Relaxed crystal structures

Zr2Fe3Al (R-3m), relaxed in revTPSS:
{"group": "R-3m", "cell": {"a": 4.957, "c": 12.291}, "sites": [["Al", "3a", 0, 0, 0], ["Zr", "6c", 0, 0, 0.3788], ["Fe", "9d", 0.5, 0, 0.5]]}

Sc2Fe3Al (R-3m), relaxed in revTPSS:
{"group": "R-3m", "cell": {"a": 4.942, "c": 12.258}, "sites": [["Al", "3a", 0, 0, 0], ["Sc", "6c", 0, 0, 0.3793], ["Fe", "9d", 0.5, 0, 0.5]]}

MoFe5Al2 (R-3m), relaxed in revTPSS:
{"group": "R-3m", "cell": {"a": 4.032, "c": 19.727}, "sites": [["Mo", "3a", 0, 0, 0], ["Fe", "3b", 0, 0, 0.5], ["Fe", "6c", 0, 0, 0.124], ["Al", "6c", 0, 0, 0.2471], ["Fe", "6c", 0, 0, 0.3749]]}

WFe5Al2 (R-3m), relaxed in revTPSS:
{"group": "R-3m", "cell": {"a": 4.032, "c": 19.736}, "sites": [["W", "3a", 0, 0, 0], ["Fe", "3b", 0, 0, 0.5], ["Fe", "6c", 0, 0, 0.1241], ["Al", "6c", 0, 0, 0.2471], ["Fe", "6c", 0, 0, 0.3749]]}
